Relaxed surfaces of Cu2SiS3 (Cc)

Miller indices refer to the conventional cell with roughly a = 6.3 Å, b = 11.2 Å, c = 6.3 Å, beta = 108.4°. A slab's termination, or an adsorbate's site, needn't be the most stable one. Unless it was free, the lattice is the bulk crystal's, which may come from another functional.

A (110) slab (8 Cu, 12 S and 4 Si atoms), relaxed in r2SCAN+rVV10 with the first 10 atoms held:
24
Lattice="6.2656 0 0 -0.9875 6.2845 0 0 0 24.354" pbc="T T F"
Cu 3.289 1.867 10.23
S 3.303 6.127 10.461
Cu 0.172 0.235 11.115
S 0.17 4.487 11.346
Cu 2.317 4.817 12.034
S 3.289 2.792 12.32
Cu 5.435 3.181 12.91
S 0.314 1.215 13.203
Si 2.401 1.687 13.865
S 2.46 6.023 14
S 4.096 6.242 6.996
S 1.269 4.652 7.961
Cu 0.762 0.061 8.057
Si 3.381 5.155 8.55
S 4.41 3.194 8.759
Si 0.188 3.506 9.442
S 1.145 1.622 9.61
Si 5.503 0.048 14.802
S 5.415 4.405 14.898
Cu 1.315 4.477 14.958
S 2.378 2.718 15.768
Cu 4.638 2.691 16.014
Cu 0.748 1.637 16.564
S 5.156 0.684 16.821
